Relaxed structures from a DFT study of Ge on Ir's site at the 1/2⟨110⟩ edge dislocation in Ir (Fm-3m)

They can include metastable forms and reference structures, such as a clean host or a free molecule. Learned potentials proposed many of the starting structures, and made any amorphous part.

The defect in the dipole's cell (GeIr743), relaxed in PBEsol with the first 502 atoms held:
744
Lattice="42.242 0 0 0.0701 26.5451 2.3458 0 0 9.383" pbc="T T T"
Ir 19.674 1.133 0.743
Ir 2.668 1.22 0.73
Ir 16.853 1.278 0.72
Ir 5.489 1.352 0.706
Ir 8.315 1.439 0.677
Ir 11.181 1.449 0.669
Ir 14.026 1.4 0.69
Ir 28.224 7.383 0.734
Ir 25.526 7.457 0.736
Ir 22.84 7.565 0.741
Ir 41.702 7.654 0.747
Ir 30.897 0.72 0.81
Ir 33.708 0.748 0.805
Ir 28.086 0.762 0.802
Ir 36.507 0.834 0.788
Ir 25.286 0.861 0.784
Ir 22.484 0.992 0.763
Ir 39.303 0.955 0.769
Ir 42.103 1.085 0.75
Ir 20.177 7.7 0.76
Ir 2.107 7.796 0.775
Ir 17.555 7.863 0.803
Ir 4.707 7.96 0.83
Ir 7.276 8.044 0.896
Ir 9.841 8.022 0.949
Ir 12.414 8.031 0.931
Ir 14.977 8.009 0.867
Ir 6.8 3.602 1.431
Ir 9.733 3.622 1.377
Ir 12.665 3.618 1.392
Ir 26.747 3.003 1.547
Ir 23.969 3.109 1.533
Ir 37.836 3.08 1.538
Ir 21.181 3.238 1.515
Ir 40.616 3.198 1.523
Ir 1.162 3.329 1.503
Ir 18.383 3.382 1.49
Ir 3.962 3.468 1.474
Ir 15.565 3.534 1.456
Ir 24.257 9.728 1.515
Ir 21.604 9.854 1.529
Ir 21.813 16.566 1.547
Ir 29.52 2.937 1.554
Ir 32.292 2.931 1.555
Ir 35.063 2.984 1.55
Ir 18.97 10.005 1.554
Ir 3.313 10.1 1.57
Ir 5.931 10.223 1.606
Ir 13.737 10.248 1.623
Ir 16.351 10.158 1.589
Ir 8.541 10.271 1.633
Ir 11.137 10.272 1.638
Ir 19.172 16.71 1.567
Ir 16.514 16.827 1.579
Ir 5.818 16.881 1.584
Ir 8.494 16.936 1.588
Ir 11.169 16.945 1.59
Ir 13.844 16.908 1.586
Ir 8.284 5.759 2.011
Ir 11.192 5.761 1.983
Ir 14.15 5.728 2.069
Ir 17.116 5.632 2.23
Ir 5.264 5.703 2.182
Ir 30.916 5.138 2.314
Ir 25.435 5.249 2.306
Ir 28.178 5.171 2.312
Ir 33.652 5.159 2.313
Ir 36.393 5.227 2.308
Ir 39.138 5.327 2.3
Ir 22.684 5.359 2.296
Ir 41.892 5.447 2.288
Ir 19.923 5.49 2.277
Ir 2.424 5.579 2.26
Ir 22.99 12.017 2.301
Ir 20.355 12.164 2.323
Ir 23.235 18.714 2.306
Ir 20.597 18.867 2.339
Ir 21.048 25.434 2.341
Ir 40.864 25.39 2.347
Ir 1.424 25.523 2.329
Ir 4.221 25.648 2.309
Ir 18.241 25.573 2.321
Ir 7.017 25.749 2.291
Ir 15.44 25.696 2.301
Ir 9.823 25.798 2.282
Ir 12.638 25.779 2.285
Ir 17.726 12.317 2.352
Ir 4.569 12.395 2.368
Ir 15.094 12.433 2.383
Ir 7.204 12.476 2.398
Ir 9.835 12.503 2.415
Ir 12.462 12.49 2.409
Ir 17.926 18.993 2.353
Ir 4.428 19.056 2.357
Ir 7.128 19.131 2.358
Ir 15.235 19.091 2.356
Ir 9.832 19.166 2.358
Ir 12.534 19.152 2.358
Ir 26.69 25.154 2.39
Ir 23.864 25.29 2.364
Ir 6.901 1.404 3.036
Ir 12.611 1.437 3.022
Ir 9.741 1.451 3.015
Ir 26.686 0.806 3.139
Ir 35.109 0.785 3.143
Ir 23.885 0.924 3.119
Ir 37.904 0.892 3.124
Ir 40.702 1.019 3.105
Ir 21.08 1.062 3.099
Ir 1.263 1.153 3.086
Ir 18.266 1.205 3.077
Ir 4.078 1.289 3.065
Ir 15.44 1.345 3.052
Ir 26.874 7.415 3.08
Ir 24.181 7.507 3.083
Ir 21.505 7.63 3.094
Ir 0.788 7.722 3.104
Ir 18.86 7.777 3.123
Ir 3.413 7.877 3.145
Ir 21.742 14.33 3.109
Ir 19.109 14.479 3.132
Ir 16.465 14.604 3.149
Ir 19.435 21.139 3.143
Ir 2.979 21.211 3.135
Ir 5.723 21.307 3.128
Ir 13.938 21.339 3.125
Ir 16.682 21.254 3.132
Ir 8.463 21.368 3.123
Ir 11.2 21.38 3.123
Ir 29.49 0.733 3.153
Ir 32.305 0.725 3.155
Ir 16.264 7.949 3.179
Ir 5.994 8.019 3.209
Ir 13.695 8.034 3.247
Ir 5.849 14.661 3.157
Ir 8.505 14.715 3.168
Ir 11.159 14.723 3.171
Ir 13.813 14.687 3.163
Ir 25.017 20.865 3.222
Ir 22.2 21.005 3.166
Ir 8.557 8.041 3.273
Ir 11.129 8.018 3.297
Ir 8.262 3.624 3.741
Ir 11.193 3.619 3.722
Ir 19.783 3.308 3.849
Ir 2.56 3.398 3.836
Ir 5.374 3.54 3.803
Ir 16.979 3.456 3.82
Ir 14.134 3.597 3.773
Ir 30.906 2.926 3.9
Ir 28.134 2.964 3.897
Ir 33.677 2.951 3.899
Ir 36.449 3.028 3.89
Ir 25.36 3.052 3.886
Ir 39.225 3.137 3.877
Ir 22.576 3.172 3.871
Ir 42.009 3.262 3.859
Ir 25.59 9.676 3.856
Ir 22.928 9.787 3.867
Ir 20.285 9.927 3.886
Ir 2.001 10.024 3.9
Ir 17.659 10.085 3.916
Ir 4.623 10.17 3.934
Ir 23.126 16.487 3.878
Ir 20.495 16.641 3.904
Ir 4.482 16.838 3.927
Ir 17.845 16.773 3.92
Ir 7.156 16.914 3.933
Ir 9.832 16.946 3.935
Ir 12.507 16.933 3.934
Ir 15.18 16.873 3.929
Ir 1.507 23.342 3.911
Ir 20.944 23.258 3.926
Ir 18.154 23.39 3.906
Ir 4.286 23.459 3.897
Ir 7.058 23.548 3.886
Ir 15.374 23.501 3.892
Ir 9.83 23.593 3.882
Ir 12.601 23.575 3.884
Ir 15.043 10.213 3.953
Ir 7.238 10.257 3.968
Ir 9.84 10.274 3.984
Ir 12.435 10.265 3.979
Ir 23.743 23.113 3.952
Ir 9.744 5.763 4.33
Ir 6.777 5.737 4.43
Ir 12.648 5.752 4.35
Ir 15.676 5.691 4.517
Ir 24.061 5.301 4.647
Ir 37.765 5.274 4.65
Ir 21.305 5.423 4.634
Ir 40.514 5.385 4.641
Ir 1.031 5.513 4.623
Ir 3.833 5.646 4.58
Ir 18.526 5.561 4.604
Ir 24.311 11.953 4.638
Ir 5.619 25.703 4.646
Ir 14.04 25.745 4.637
Ir 8.418 25.781 4.63
Ir 11.232 25.798 4.628
Ir 29.547 5.148 4.66
Ir 32.284 5.142 4.66
Ir 26.807 5.205 4.655
Ir 35.022 5.188 4.657
Ir 21.671 12.089 4.657
Ir 19.04 12.241 4.683
Ir 3.253 12.332 4.699
Ir 5.886 12.443 4.729
Ir 16.41 12.382 4.713
Ir 13.778 12.468 4.744
Ir 21.922 18.794 4.672
Ir 19.265 18.933 4.693
Ir 16.582 19.046 4.701
Ir 5.777 19.098 4.703
Ir 13.885 19.127 4.703
Ir 8.48 19.154 4.704
Ir 11.183 19.165 4.704
Ir 25.277 25.217 4.721
Ir 22.454 25.363 4.698
Ir 19.644 25.504 4.677
Ir 42.266 25.457 4.684
Ir 2.823 25.587 4.665
Ir 16.84 25.638 4.656
Ir 8.52 12.495 4.755
Ir 11.148 12.501 4.761
Ir 28.104 25.104 4.752
Ir 19.675 1.132 5.434
Ir 42.103 1.085 5.442
Ir 2.668 1.22 5.422
Ir 16.853 1.279 5.411
Ir 5.489 1.353 5.398
Ir 8.315 1.439 5.369
Ir 11.181 1.449 5.36
Ir 14.027 1.4 5.381
Ir 28.224 7.383 5.425
Ir 25.526 7.457 5.427
Ir 22.84 7.565 5.433
Ir 41.702 7.653 5.439
Ir 23.057 14.252 5.441
Ir 30.897 0.719 5.501
Ir 33.708 0.748 5.496
Ir 28.086 0.762 5.494
Ir 36.507 0.834 5.479
Ir 25.286 0.861 5.475
Ir 22.484 0.992 5.455
Ir 39.303 0.955 5.46
Ir 20.177 7.7 5.451
Ir 2.107 7.796 5.467
Ir 17.555 7.863 5.494
Ir 4.706 7.96 5.521
Ir 20.427 14.406 5.467
Ir 17.789 14.546 5.487
Ir 4.521 14.617 5.497
Ir 7.177 14.694 5.509
Ir 9.832 14.725 5.517
Ir 12.485 14.711 5.514
Ir 15.139 14.652 5.502
Ir 23.603 20.935 5.532
Ir 20.814 21.075 5.497
Ir 18.057 21.2 5.483
Ir 4.352 21.263 5.477
Ir 7.094 21.343 5.471
Ir 15.309 21.3 5.474
Ir 9.832 21.38 5.468
Ir 12.568 21.366 5.469
Ir 7.276 8.044 5.588
Ir 9.841 8.022 5.641
Ir 12.414 8.031 5.622
Ir 14.977 8.009 5.559
Ir 15.564 3.534 6.148
Ir 6.8 3.602 6.122
Ir 9.733 3.622 6.068
Ir 12.665 3.618 6.084
Ir 29.52 2.937 6.245
Ir 32.292 2.931 6.246
Ir 26.747 3.003 6.238
Ir 35.063 2.984 6.241
Ir 23.969 3.109 6.225
Ir 37.836 3.08 6.229
Ir 21.181 3.238 6.207
Ir 40.616 3.198 6.214
Ir 1.162 3.329 6.194
Ir 18.384 3.381 6.181
Ir 3.962 3.468 6.166
Ir 24.257 9.728 6.206
Ir 21.604 9.854 6.221
Ir 18.97 10.005 6.245
Ir 21.813 16.566 6.238
Ir 2.897 23.403 6.249
Ir 16.763 23.449 6.244
Ir 5.673 23.508 6.236
Ir 13.988 23.544 6.232
Ir 8.444 23.577 6.229
Ir 11.215 23.592 6.228
Ir 3.313 10.1 6.262
Ir 5.931 10.223 6.298
Ir 13.737 10.248 6.314
Ir 16.351 10.158 6.28
Ir 8.541 10.271 6.324
Ir 11.137 10.272 6.33
Ir 19.172 16.71 6.259
Ir 16.514 16.827 6.271
Ir 5.818 16.881 6.276
Ir 8.494 16.936 6.28
Ir 11.169 16.945 6.281
Ir 13.844 16.908 6.277
Ir 25.15 23.037 6.315
Ir 22.343 23.187 6.283
Ir 19.548 23.326 6.261
Ir 8.284 5.759 6.702
Ir 11.192 5.761 6.675
Ir 14.15 5.728 6.76
Ir 17.116 5.632 6.922
Ir 5.264 5.703 6.873
Ir 30.916 5.138 7.006
Ir 25.435 5.249 6.998
Ir 28.178 5.17 7.004
Ir 33.652 5.159 7.005
Ir 36.393 5.227 7
Ir 39.138 5.327 6.992
Ir 22.684 5.359 6.987
Ir 41.892 5.447 6.98
Ir 19.923 5.49 6.968
Ir 2.424 5.579 6.952
Ir 22.99 12.017 6.993
Ir 20.355 12.164 7.015
Ir 17.726 12.317 7.043
Ir 23.235 18.714 6.997
Ir 20.597 18.867 7.031
Ir 17.926 18.993 7.044
Ir 4.428 19.056 7.048
Ir 7.128 19.131 7.049
Ir 15.235 19.091 7.048
Ir 9.832 19.166 7.05
Ir 12.534 19.152 7.049
Ir 21.048 25.434 7.033
Ir 40.864 25.39 7.039
Ir 1.424 25.523 7.02
Ir 4.221 25.648 7.001
Ir 18.241 25.573 7.013
Ir 7.017 25.749 6.983
Ir 15.441 25.696 6.992
Ir 9.823 25.798 6.973
Ir 12.638 25.779 6.977
Ir 4.569 12.395 7.059
Ir 15.094 12.433 7.075
Ir 7.204 12.476 7.089
Ir 9.835 12.503 7.106
Ir 12.462 12.49 7.101
Ir 26.691 25.154 7.082
Ir 23.864 25.29 7.055
Ir 15.44 1.345 7.743
Ir 6.901 1.405 7.728
Ir 12.611 1.437 7.714
Ir 9.741 1.451 7.706
Ir 29.49 0.733 7.845
Ir 32.305 0.726 7.846
Ir 26.686 0.806 7.831
Ir 35.109 0.785 7.834
Ir 23.885 0.924 7.811
Ir 37.904 0.892 7.816
Ir 40.702 1.019 7.797
Ir 21.08 1.062 7.791
Ir 1.264 1.153 7.778
Ir 18.266 1.205 7.769
Ir 4.078 1.289 7.756
Ir 26.874 7.415 7.772
Ir 24.181 7.507 7.775
Ir 21.505 7.63 7.786
Ir 0.788 7.722 7.796
Ir 18.86 7.777 7.815
Ir 3.413 7.877 7.837
Ir 21.742 14.33 7.801
Ir 19.109 14.479 7.824
Ir 16.465 14.604 7.841
Ir 5.849 14.661 7.849
Ir 19.435 21.139 7.835
Ir 2.979 21.211 7.827
Ir 5.723 21.307 7.819
Ir 13.938 21.339 7.817
Ir 16.682 21.254 7.824
Ir 8.463 21.368 7.815
Ir 11.2 21.38 7.814
Ir 16.264 7.949 7.87
Ir 5.994 8.019 7.9
Ir 13.695 8.034 7.938
Ir 8.505 14.715 7.86
Ir 11.159 14.723 7.863
Ir 13.813 14.687 7.855
Ir 25.017 20.865 7.913
Ir 22.2 21.005 7.857
Ir 8.558 8.041 7.964
Ir 11.129 8.018 7.988
Ir 8.262 3.625 8.433
Ir 11.194 3.619 8.413
Ir 19.783 3.308 8.541
Ir 2.56 3.398 8.527
Ir 5.374 3.54 8.494
Ir 16.979 3.456 8.511
Ir 14.134 3.597 8.465
Ir 25.59 9.676 8.547
Ir 30.906 2.926 8.592
Ir 28.134 2.964 8.589
Ir 33.677 2.951 8.591
Ir 36.449 3.028 8.582
Ir 25.359 3.052 8.578
Ir 39.225 3.137 8.568
Ir 22.576 3.172 8.562
Ir 42.009 3.262 8.551
Ir 22.928 9.787 8.558
Ir 20.285 9.927 8.577
Ir 2.001 10.024 8.591
Ir 17.659 10.085 8.608
Ir 4.623 10.17 8.625
Ir 15.043 10.213 8.644
Ir 23.126 16.487 8.569
Ir 20.495 16.641 8.596
Ir 4.482 16.838 8.619
Ir 17.845 16.773 8.612
Ir 7.156 16.914 8.624
Ir 9.832 16.946 8.627
Ir 12.507 16.933 8.625
Ir 15.18 16.873 8.62
Ir 23.743 23.113 8.644
Ir 1.507 23.342 8.603
Ir 20.944 23.258 8.617
Ir 18.154 23.39 8.598
Ir 4.286 23.459 8.588
Ir 7.058 23.548 8.577
Ir 15.374 23.501 8.583
Ir 9.83 23.593 8.574
Ir 12.601 23.575 8.575
Ir 7.238 10.257 8.659
Ir 9.84 10.274 8.675
Ir 12.435 10.265 8.671
Ir 9.744 5.764 9.022
Ir 12.648 5.752 9.041
Ir 6.776 5.737 9.122
Ir 15.676 5.691 9.209
Ir 26.807 5.205 9.347
Ir 35.022 5.188 9.348
Ir 24.061 5.301 9.339
Ir 37.765 5.274 9.342
Ir 21.305 5.423 9.326
Ir 40.515 5.385 9.332
Ir 1.031 5.513 9.315
Ir 3.833 5.646 9.271
Ir 18.526 5.561 9.295
Ir 24.311 11.953 9.33
Ir 21.671 12.089 9.349
Ir 16.84 25.638 9.348
Ir 5.619 25.703 9.337
Ir 14.04 25.745 9.329
Ir 8.418 25.781 9.322
Ir 11.232 25.798 9.319
Ir 29.547 5.148 9.351
Ir 32.284 5.142 9.352
Ir 19.04 12.241 9.374
Ir 3.253 12.332 9.39
Ir 5.886 12.443 9.421
Ir 16.41 12.382 9.404
Ir 8.52 12.495 9.446
Ir 13.777 12.468 9.436
Ir 21.922 18.794 9.363
Ir 19.265 18.933 9.385
Ir 16.582 19.046 9.392
Ir 5.777 19.098 9.395
Ir 13.885 19.127 9.395
Ir 8.48 19.154 9.395
Ir 11.183 19.165 9.395
Ir 28.104 25.105 9.444
Ir 25.277 25.217 9.413
Ir 22.454 25.363 9.389
Ir 19.644 25.504 9.369
Ir 42.266 25.457 9.375
Ir 2.823 25.587 9.356
Ir 11.148 12.501 9.452
Ir 23.057 14.252 10.132
Ir 20.427 14.406 10.159
Ir 17.789 14.546 10.179
Ir 4.521 14.617 10.188
Ir 7.177 14.694 10.201
Ir 9.832 14.725 10.209
Ir 12.485 14.711 10.206
Ir 15.139 14.652 10.194
Ir 23.603 20.935 10.224
Ir 20.814 21.075 10.189
Ir 18.057 21.2 10.175
Ir 4.352 21.263 10.168
Ir 7.094 21.343 10.162
Ir 15.309 21.3 10.166
Ir 9.832 21.38 10.16
Ir 12.568 21.366 10.161
Ir 2.897 23.403 10.941
Ir 16.763 23.449 10.936
Ir 5.673 23.508 10.928
Ir 13.988 23.544 10.924
Ir 8.444 23.577 10.92
Ir 11.215 23.592 10.92
Ir 25.15 23.037 11.006
Ir 22.343 23.187 10.975
Ir 19.548 23.326 10.952
Ir 30.926 7.352 0.733
Ir 33.63 7.371 0.733
Ir 36.332 7.434 0.734
Ir 39.026 7.531 0.736
Ir 32.285 16.242 1.449
Ir 26.925 9.634 1.507
Ir 29.597 9.581 1.503
Ir 32.273 9.572 1.503
Ir 34.949 9.616 1.505
Ir 37.622 9.694 1.512
Ir 40.283 9.812 1.523
Ir 0.685 9.95 1.541
Ir 27.065 16.293 1.476
Ir 29.668 16.252 1.453
Ge 34.853 16.271 1.47
Ir 24.441 16.408 1.514
Ir 37.44 16.371 1.51
Ir 40.086 16.519 1.541
Ir 0.479 16.662 1.564
Ir 3.145 16.787 1.577
Ir 30.963 18.502 2.136
Ir 25.827 18.546 2.246
Ir 28.394 18.485 2.18
Ir 33.533 18.478 2.175
Ir 36.087 18.537 2.234
Ir 28.29 11.824 2.272
Ir 30.945 11.796 2.265
Ir 33.598 11.806 2.272
Ir 25.636 11.898 2.285
Ir 36.252 11.868 2.284
Ir 38.902 11.979 2.296
Ir 41.544 12.115 2.315
Ir 1.937 12.261 2.339
Ir 38.681 18.667 2.298
Ir 41.314 18.823 2.338
Ir 1.738 18.949 2.352
Ir 29.522 25.077 2.417
Ir 32.391 25.074 2.421
Ir 35.229 25.131 2.394
Ir 38.052 25.253 2.368
Ir 29.639 14.029 3.022
Ir 32.269 14.022 3.021
Ir 27.006 14.073 3.048
Ir 29.575 7.362 3.079
Ir 32.277 7.356 3.079
Ir 34.981 7.397 3.079
Ir 37.68 7.479 3.081
Ir 40.367 7.589 3.086
Ir 34.896 14.033 3.059
Ir 37.525 14.146 3.073
Ir 24.373 14.18 3.079
Ir 40.159 14.286 3.1
Ir 0.553 14.429 3.125
Ir 3.196 14.561 3.143
Ir 0.226 21.094 3.146
Ir 36.891 20.838 3.232
Ir 39.7 20.963 3.171
Ir 28.016 20.781 3.393
Ir 33.865 20.773 3.41
Ir 30.952 20.759 3.452
Ir 30.935 9.573 3.847
Ir 33.61 9.586 3.849
Ir 30.963 16.25 3.8
Ir 33.564 16.25 3.806
Ir 25.746 16.342 3.841
Ir 28.359 16.265 3.811
Ir 36.167 16.311 3.847
Ir 28.261 9.602 3.851
Ir 36.287 9.647 3.854
Ir 38.954 9.752 3.861
Ir 41.607 9.879 3.876
Ir 38.778 16.447 3.878
Ir 41.414 16.594 3.903
Ir 1.818 16.728 3.917
Ir 40.962 23.214 3.93
Ir 35.336 22.936 3.996
Ir 26.57 22.961 3.988
Ir 38.158 23.071 3.956
Ir 29.484 22.901 4.052
Ir 32.407 22.902 4.056
Ir 29.675 18.494 4.495
Ir 32.247 18.497 4.489
Ir 34.812 18.479 4.54
Ir 29.616 11.804 4.613
Ir 32.27 11.797 4.613
Ir 34.925 11.822 4.631
Ir 26.962 11.855 4.623
Ir 37.578 11.92 4.635
Ir 27.111 18.5 4.557
Ir 24.536 18.626 4.624
Ir 37.386 18.592 4.612
Ir 40.225 12.044 4.651
Ir 0.62 12.187 4.672
Ir 39.991 18.749 4.666
Ir 0.402 18.889 4.692
Ir 3.081 19.006 4.701
Ir 36.641 25.187 4.725
Ir 39.46 25.322 4.703
Ir 30.955 25.071 4.77
Ir 33.818 25.09 4.754
Ir 30.926 7.353 5.424
Ir 33.63 7.371 5.426
Ir 36.332 7.433 5.426
Ir 39.026 7.532 5.428
Ir 28.322 14.043 5.379
Ir 30.952 14.018 5.366
Ir 33.58 14.028 5.383
Ir 25.688 14.118 5.409
Ir 36.212 14.091 5.41
Ir 38.845 14.209 5.433
Ir 41.478 14.356 5.46
Ir 1.874 14.498 5.48
Ir 38.299 20.897 5.541
Ir 41.09 21.029 5.5
Ir 1.604 21.155 5.486
Ir 26.486 20.815 5.643
Ir 35.389 20.792 5.668
Ir 29.5 20.762 5.788
Ir 32.392 20.76 5.789
Ir 32.25 16.248 6.142
Ir 29.657 16.253 6.145
Ir 26.925 9.634 6.198
Ir 29.598 9.581 6.194
Ir 32.272 9.574 6.193
Ir 34.949 9.618 6.194
Ir 37.622 9.696 6.203
Ir 40.283 9.812 6.214
Ir 0.685 9.95 6.232
Ir 27.053 16.293 6.169
Ir 34.858 16.274 6.165
Ir 24.437 16.409 6.205
Ir 37.478 16.371 6.203
Ir 40.099 16.521 6.234
Ir 0.493 16.664 6.255
Ir 3.149 16.787 6.269
Ir 36.755 23.002 6.319
Ir 39.566 23.146 6.288
Ir 0.114 23.28 6.266
Ir 28.012 22.911 6.367
Ir 30.947 22.902 6.407
Ir 33.885 22.9 6.375
Ir 30.961 18.505 6.828
Ir 25.825 18.548 6.938
Ir 28.393 18.484 6.872
Ir 33.533 18.482 6.86
Ir 36.1 18.514 6.92
Ir 28.289 11.823 6.963
Ir 30.942 11.795 6.956
Ir 33.596 11.809 6.968
Ir 25.635 11.898 6.976
Ir 36.254 11.871 6.979
Ir 38.904 11.98 6.987
Ir 41.545 12.114 7.007
Ir 1.937 12.261 7.03
Ir 38.681 18.67 6.99
Ir 41.313 18.821 7.029
Ir 1.739 18.95 7.044
Ir 29.522 25.078 7.109
Ir 32.394 25.072 7.111
Ir 35.229 25.132 7.086
Ir 38.051 25.253 7.059
Ir 29.637 14.026 7.717
Ir 32.262 14.018 7.717
Ir 27.004 14.073 7.739
Ir 34.895 14.056 7.739
Ir 29.576 7.364 7.771
Ir 32.277 7.356 7.771
Ir 34.981 7.399 7.769
Ir 37.681 7.479 7.772
Ir 40.366 7.592 7.778
Ir 37.531 14.141 7.769
Ir 24.372 14.179 7.771
Ir 40.161 14.283 7.795
Ir 0.554 14.429 7.817
Ir 3.196 14.561 7.835
Ir 0.226 21.094 7.837
Ir 36.873 20.83 7.928
Ir 39.7 20.962 7.862
Ir 28.016 20.782 8.086
Ir 30.95 20.759 8.146
Ir 33.855 20.78 8.096
Ir 28.261 9.602 8.542
Ir 30.938 9.578 8.54
Ir 33.612 9.584 8.54
Ir 36.286 9.645 8.545
Ir 30.963 16.246 8.483
Ir 25.746 16.341 8.533
Ir 28.358 16.265 8.497
Ir 33.556 16.259 8.487
Ir 36.157 16.316 8.528
Ir 38.951 9.759 8.556
Ir 41.607 9.879 8.568
Ir 38.776 16.441 8.559
Ir 41.413 16.593 8.589
Ir 1.817 16.728 8.609
Ir 38.164 23.073 8.648
Ir 40.962 23.213 8.621
Ir 29.485 22.901 8.744
Ir 32.407 22.904 8.745
Ir 35.335 22.938 8.687
Ir 26.569 22.962 8.679
Ir 27.112 18.499 9.248
Ir 29.677 18.487 9.191
Ir 32.256 18.486 9.19
Ir 34.815 18.519 9.219
Ir 29.614 11.804 9.305
Ir 32.267 11.789 9.303
Ir 34.925 11.832 9.315
Ir 26.962 11.855 9.315
Ir 37.58 11.915 9.326
Ir 40.226 12.046 9.343
Ir 24.537 18.626 9.316
Ir 37.382 18.58 9.312
Ir 0.62 12.187 9.363
Ir 39.99 18.746 9.36
Ir 0.401 18.888 9.383
Ir 3.081 19.006 9.393
Ir 33.815 25.092 9.447
Ir 36.641 25.188 9.416
Ir 39.459 25.322 9.394
Ir 30.957 25.071 9.46
Ir 28.321 14.042 10.07
Ir 30.951 14.018 10.057
Ir 33.579 14.02 10.07
Ir 25.688 14.12 10.101
Ir 36.209 14.084 10.099
Ir 38.842 14.213 10.126
Ir 41.477 14.356 10.151
Ir 1.873 14.499 10.173
Ir 38.294 20.893 10.23
Ir 41.088 21.028 10.192
Ir 1.603 21.155 10.178
Ir 26.484 20.814 10.333
Ir 35.364 20.8 10.369
Ir 29.501 20.762 10.478
Ir 32.396 20.757 10.481
Ir 36.756 23.004 11.007
Ir 39.565 23.145 10.979
Ir 0.115 23.279 10.957
Ir 28.011 22.91 11.058
Ir 30.952 22.902 11.098
Ir 33.878 22.906 11.069
